Relaxed structures from a DFT study of these cases:
- (cyclopentadienyl)tris(dimethylamido)hafnium adsorbed on a full inhibitor layer of HCOOH (bound by HCOOH + OH* → CHO2* + H2O; 4.1 per nm²) on amorphous SiO2 with 4.1 OH per nm²
- the reaction [CHO2]* + HfCp(NMe2)3 → NMe2* + [CHO2]Hf(C5H5)(NMe2)2 (HfCp(NMe2)3 = (cyclopentadienyl)tris(dimethylamido)hafnium) at a full inhibitor layer of HCOOH (bound by HCOOH + OH* → CHO2* + H2O; 4.1 per nm²) on amorphous SiO2 with 4.1 OH per nm²
- (cyclopentadienyl)tris(dimethylamido)hafnium adsorbed on a full inhibitor layer of HCOOH (bound by HCOOH + OH* → CHO2* + H2O; 4.1 per nm²), less one molecule per cell, on amorphous SiO2 with 4.1 OH per nm²
- the reaction O-H* + HfCp(NMe2)3 → O-Hf(C5H5)(NMe2)2* + HNMe2 (HfCp(NMe2)3 = (cyclopentadienyl)tris(dimethylamido)hafnium) at a full inhibitor layer of HCOOH (bound by HCOOH + OH* → CHO2* + H2O; 4.1 per nm²), less one molecule per cell, on amorphous SiO2 with 4.1 OH per nm²
- the reaction [CHO2]* + HfCp(NMe2)3 → NMe2* + [CHO2]Hf(C5H5)(NMe2)2 (HfCp(NMe2)3 = (cyclopentadienyl)tris(dimethylamido)hafnium) at a full inhibitor layer of HCOOH (bound by HCOOH + OH* → CHO2* + H2O; 4.1 per nm²), less one molecule per cell, on amorphous SiO2 with 4.1 OH per nm²

They can include metastable forms and reference structures, such as a clean host or a free molecule. Learned potentials proposed many of the starting structures, and made any amorphous part.

A slab (C5H12O65Si29), relaxed in r2SCAN+rVV10 with the first 34 atoms held:
111
Lattice="12.0481 0 0 -0.1842 12.0409 0 0 0 25" pbc="T T F"
H 6.495 8.504 6
H 1.397 2.37 6.221
H 5.891 4.253 6.189
H 11.44 11.547 6.235
O 0.269 11.591 6.618
O 0.771 2.226 6.933
O 8.161 3.645 7.092
H 10.633 4.226 7.212
Si 6.606 3.958 7.436
Si 6.571 8.685 7.449
Si 0.771 0.764 7.654
O 7.192 10.182 7.744
H 2.94 4.14 7.884
Si 9.444 3.98 8.027
O 5.941 2.668 8.148
O 7.549 7.546 8.092
O 5.076 8.57 8.086
O 2.237 0.405 8.21
O 6.488 5.182 8.481
O 9.145 0.083 8.704
O 11.695 0.874 8.784
O 9.067 5.368 8.81
O 3.884 10.753 8.875
O 9.703 2.679 8.951
Si 7.654 6.183 8.968
Si 7.948 10.878 9.001
Si 3.326 0.06 9.347
Si 10.2 1.178 9.301
Si 4.285 9.267 9.312
O 8.806 9.659 9.647
O 2.968 8.441 9.835
O 6.863 11.426 10.101
O 5.329 9.28 10.562
O 2.308 11.819 10.685
Si 3.013 4.299 9.333
O 2.998 5.893 9.475
O 4.475 1.165 9.662
Si 5.364 2.517 9.664
O 4.384 3.749 9.99
O 1.806 3.596 10.161
O 7.318 6.452 10.523
Si 2.849 7.027 10.586
O 6.552 2.643 10.785
O 10.33 1.076 10.904
Si 9.203 9.476 11.215
O 1.411 6.795 11.31
O 10.689 9.999 11.479
O 11.748 3.246 11.575
O 4.134 7.033 11.584
Si 1.323 3.303 11.68
O 9.016 7.963 11.731
Si 7.101 11.473 11.71
Si 10.489 2.312 11.931
O 9.072 3.154 11.856
Si 4.967 8.405 11.925
Si 7.597 2.43 12.003
Si 7.662 7.1 11.959
Si 2.011 0.282 12.143
O 7.931 0.861 12.058
O 8.187 10.366 12.087
O 1.985 1.919 12.223
O 0.312 11.821 12.294
O 6.41 7.978 12.504
O 1.697 4.571 12.656
O 5.856 11.296 12.727
Si 1.178 6.119 12.771
Si 11.448 10.597 12.774
O 3.98 9.242 12.882
O 7.962 5.964 13.056
O 2.765 11.591 13.233
O 0.295 9.356 13.29
O 10.757 1.789 13.43
O 11.711 6.1 13.387
O 7.103 2.817 13.5
H 9.29 3.866 13.644
O 1.928 7.169 13.768
O 10.388 11.21 13.865
Si 3.361 10.276 13.971
Si 1.152 8.493 14.362
Si 5.907 11.344 14.375
Si 10.262 0.65 14.464
O 9.335 4.278 14.519
Si 8.575 5.713 14.523
O 8.728 1.013 14.793
Si 7.359 1.887 14.833
H 0.03 3.789 14.772
O 7.212 10.435 14.784
O 6.158 0.825 14.868
Si 11.281 6.549 14.914
O 9.69 6.821 14.943
O 2.281 9.497 14.904
O 4.552 10.721 14.949
O 1.035 0.498 15.202
O 0.043 7.879 15.379
O 6.631 7.724 15.633
O 7.415 5.621 15.679
C -0.056 4.088 15.827
O 10.983 0.788 15.942
O 11.692 5.391 16
C 7.704 10.32 16.039
C 0.267 0.682 16.109
C 6.63 6.622 16.107
H 8.511 9.578 16.058
O 7.26 2.809 16.16
O 0.112 3.35 16.749
H 5.997 6.286 16.936
O 7.321 10.958 16.974
H 9.069 2.414 17.071
H 0.541 0.766 17.163
C 8.159 3.026 17.162
O 7.946 3.805 18.032

A slab (C16H35HfN3O65Si29), relaxed in r2SCAN+rVV10 with the first 34 atoms held:
149
Lattice="12.0481 0 0 -0.1842 12.0409 0 0 0 30" pbc="T T F"
H 6.495 8.504 6
H 1.397 2.37 6.221
H 5.891 4.253 6.189
H 11.44 11.547 6.235
O 0.269 11.591 6.618
O 0.771 2.226 6.933
O 8.161 3.645 7.092
H 10.633 4.226 7.212
Si 6.606 3.958 7.436
Si 6.571 8.685 7.449
Si 0.771 0.764 7.654
O 7.192 10.182 7.744
H 2.94 4.14 7.884
Si 9.444 3.98 8.027
O 5.941 2.668 8.148
O 7.549 7.546 8.092
O 5.076 8.57 8.086
O 2.237 0.405 8.21
O 6.488 5.182 8.481
O 9.145 0.083 8.704
O 11.695 0.874 8.784
O 9.067 5.368 8.81
O 3.884 10.753 8.875
O 9.703 2.679 8.951
Si 7.654 6.183 8.968
Si 7.948 10.878 9.001
Si 3.326 0.06 9.346
Si 10.2 1.178 9.301
Si 4.285 9.267 9.312
O 8.806 9.659 9.647
O 2.968 8.441 9.835
O 6.863 11.426 10.101
O 5.329 9.28 10.562
O 2.308 11.819 10.685
Si 3.002 4.313 9.335
O 2.936 5.897 9.544
O 4.472 1.173 9.668
Si 5.358 2.529 9.666
O 4.383 3.768 9.981
O 1.802 3.551 10.117
O 7.299 6.478 10.512
Si 2.803 7.048 10.648
O 6.546 2.665 10.797
O 10.359 1.081 10.9
Si 9.222 9.483 11.208
O 1.404 6.809 11.446
O 10.711 10.007 11.447
O 11.76 3.28 11.567
O 4.117 7.068 11.621
Si 1.338 3.324 11.652
O 9.018 7.973 11.719
Si 7.129 11.481 11.708
O 9.099 3.158 11.831
Si 10.523 2.321 11.92
Si 7.653 7.125 11.944
Si 4.964 8.429 11.935
O 7.97 0.872 11.995
Si 7.624 2.434 11.982
Si 2.03 0.314 12.132
O 8.22 10.381 12.095
O 1.989 1.941 12.213
O 0.343 11.829 12.29
O 6.412 8.011 12.515
O 1.775 4.567 12.608
Si 11.515 10.566 12.73
O 5.923 11.328 12.779
Si 1.257 6.086 12.935
O 4.016 9.311 12.896
O 7.938 5.982 13.024
O 0.39 9.326 13.17
O 2.823 11.679 13.222
O 10.827 1.767 13.401
H 9.339 4.012 13.425
O 7.166 2.762 13.509
O 11.862 5.975 13.702
O 2.019 7.227 13.824
O 10.495 11.153 13.874
Si 3.379 10.355 13.965
O 9.394 4.323 14.341
Si 1.197 8.539 14.339
Si 10.371 0.607 14.422
Si 5.957 11.334 14.423
Si 8.634 5.75 14.461
O 8.812 0.874 14.695
H 0.788 3.188 14.691
Si 7.513 1.831 14.809
O 9.715 6.891 14.844
H 4.131 2.702 14.9
H 4.083 4.458 14.902
O 2.273 9.608 14.88
O 7.141 10.275 14.866
O 6.298 0.79 14.979
O 4.556 10.793 14.972
Si 11.31 6.622 15.131
O 1.112 0.335 15.266
H 5.582 3.644 15.32
H 3.943 7.764 15.302
C 4.496 3.599 15.426
O 1.886 4.776 15.367
O 0.058 8.034 15.366
C 1.268 3.684 15.549
O 7.409 5.655 15.547
H 4.647 6.167 15.528
O 11.066 0.825 15.911
C 0.327 0.6 16.135
O 7.656 2.784 16.127
H 10.765 3.888 16.13
C 4.321 7.063 16.054
H 8.382 9.278 16.102
C 7.782 10.196 16.054
H 5.211 7.534 16.5
O 1.202 3.178 16.691
N 11.477 5.817 16.652
N 4.112 3.56 16.834
C 7.247 6.071 16.821
H 3.957 1.458 16.884
C 10.657 4.63 16.914
O 7.706 11.018 16.922
H 9.593 4.877 17.016
N 3.336 6.771 17.083
H 0.565 0.678 17.199
H 5.571 2.078 17.201
H 2.799 8.814 17.172
H 6.471 5.472 17.314
O 7.853 6.971 17.327
H 8.433 1.367 17.42
C 4.511 2.272 17.376
C 8.097 2.413 17.36
Hf 2.673 4.851 17.469
H 10.274 7.251 17.721
H -0.015 7.55 17.749
C 11.264 6.781 17.76
C 3.102 7.994 17.835
H 10.967 4.176 17.855
O 8.098 3.185 18.269
H 4.337 2.204 18.444
H 4.017 8.329 18.351
H 2.321 7.869 18.581
H 11.322 6.231 18.699
H 2.395 2.368 19.398
H 0.295 4.005 19.382
C 2.434 3.436 19.543
C 1.322 4.305 19.514
C 3.594 4.219 19.747
C 1.795 5.623 19.711
H 4.612 3.863 19.791
H 1.187 6.512 19.757
C 3.199 5.568 19.851
H 3.858 6.411 19.989

A slab (C6H17NO63Si29), relaxed in r2SCAN+rVV10 with the first 34 atoms held:
116
Lattice="12.0481 0 0 -0.1842 12.0409 0 0 0 30" pbc="T T F"
H 6.495 8.504 6
H 1.397 2.37 6.221
H 5.891 4.253 6.189
H 11.44 11.547 6.235
O 0.269 11.591 6.618
O 0.771 2.226 6.933
O 8.161 3.645 7.092
H 10.633 4.226 7.212
Si 6.606 3.958 7.436
Si 6.571 8.685 7.449
Si 0.771 0.764 7.654
O 7.192 10.182 7.744
H 2.94 4.14 7.884
Si 9.444 3.98 8.027
O 5.941 2.668 8.148
O 7.549 7.546 8.092
O 5.076 8.57 8.086
O 2.237 0.405 8.21
O 6.488 5.182 8.481
O 9.145 0.083 8.704
O 11.695 0.874 8.784
O 9.067 5.368 8.81
O 3.884 10.753 8.875
O 9.703 2.679 8.951
Si 7.654 6.183 8.968
Si 7.948 10.878 9.001
Si 3.326 0.06 9.346
Si 10.2 1.178 9.301
Si 4.285 9.267 9.312
O 8.806 9.659 9.647
O 2.968 8.441 9.835
O 6.863 11.426 10.101
O 5.329 9.28 10.562
O 2.308 11.819 10.685
Si 3.011 4.3 9.334
O 2.993 5.893 9.483
O 4.475 1.165 9.663
Si 5.362 2.518 9.663
O 4.385 3.751 9.989
O 1.807 3.584 10.155
O 7.309 6.459 10.518
Si 2.844 7.029 10.594
O 6.556 2.643 10.779
O 10.334 1.085 10.903
Si 9.208 9.476 11.212
O 1.413 6.797 11.326
O 10.692 10.007 11.469
O 11.753 3.255 11.579
O 4.137 7.038 11.586
Si 1.33 3.31 11.682
O 9.019 7.964 11.719
Si 7.108 11.471 11.711
Si 10.495 2.322 11.929
O 9.072 3.156 11.869
Si 4.973 8.403 11.925
O 7.941 0.861 12.043
Si 7.598 2.428 11.996
Si 7.67 7.096 11.953
Si 2.009 0.287 12.139
O 8.192 10.363 12.093
O 1.988 1.922 12.226
O 0.308 11.835 12.294
O 6.416 7.975 12.513
O 1.725 4.572 12.648
Si 1.181 6.111 12.79
Si 11.462 10.593 12.762
O 5.881 11.297 12.755
O 3.999 9.249 12.89
O 7.989 5.959 13.035
O 2.763 11.594 13.23
O 0.331 9.366 13.254
O 10.773 1.78 13.421
O 11.721 6.075 13.401
O 7.075 2.789 13.49
H 9.264 3.896 13.673
O 1.932 7.172 13.777
O 10.395 11.197 13.861
Si 3.351 10.277 13.969
Si 10.266 0.64 14.438
Si 1.143 8.493 14.358
Si 5.908 11.334 14.4
Si 8.574 5.757 14.529
O 9.246 4.275 14.562
H -0.058 3.747 14.692
O 8.735 1.009 14.765
Si 7.366 1.879 14.822
O 6.175 0.809 14.915
O 9.718 6.83 14.914
O 2.279 9.496 14.902
O 7.15 10.358 14.865
Si 11.319 6.507 14.955
O 4.534 10.734 14.957
O 1.032 0.281 15.27
O 0.01 7.924 15.359
O 7.3 5.812 15.553
C -0.021 3.938 15.763
O 10.99 0.787 15.927
N 11.851 5.344 16.047
C 0.246 0.555 16.135
O 7.308 2.825 16.147
H 0.952 3.595 16.139
H 8.457 9.478 16.122
C 7.791 10.346 16.062
H 11.242 3.337 16.236
C 7.088 6.45 16.725
O 7.643 11.173 16.913
H 9.092 2.297 17.021
C 8.297 3.057 17.041
O 7.698 7.402 17.111
H 0.497 0.653 17.198
H 6.251 5.983 17.254
C 11.841 5.641 17.475
H 11.731 6.712 17.646
O 8.276 3.992 17.783
H 0.736 5.319 17.931
H 11.015 5.127 17.982
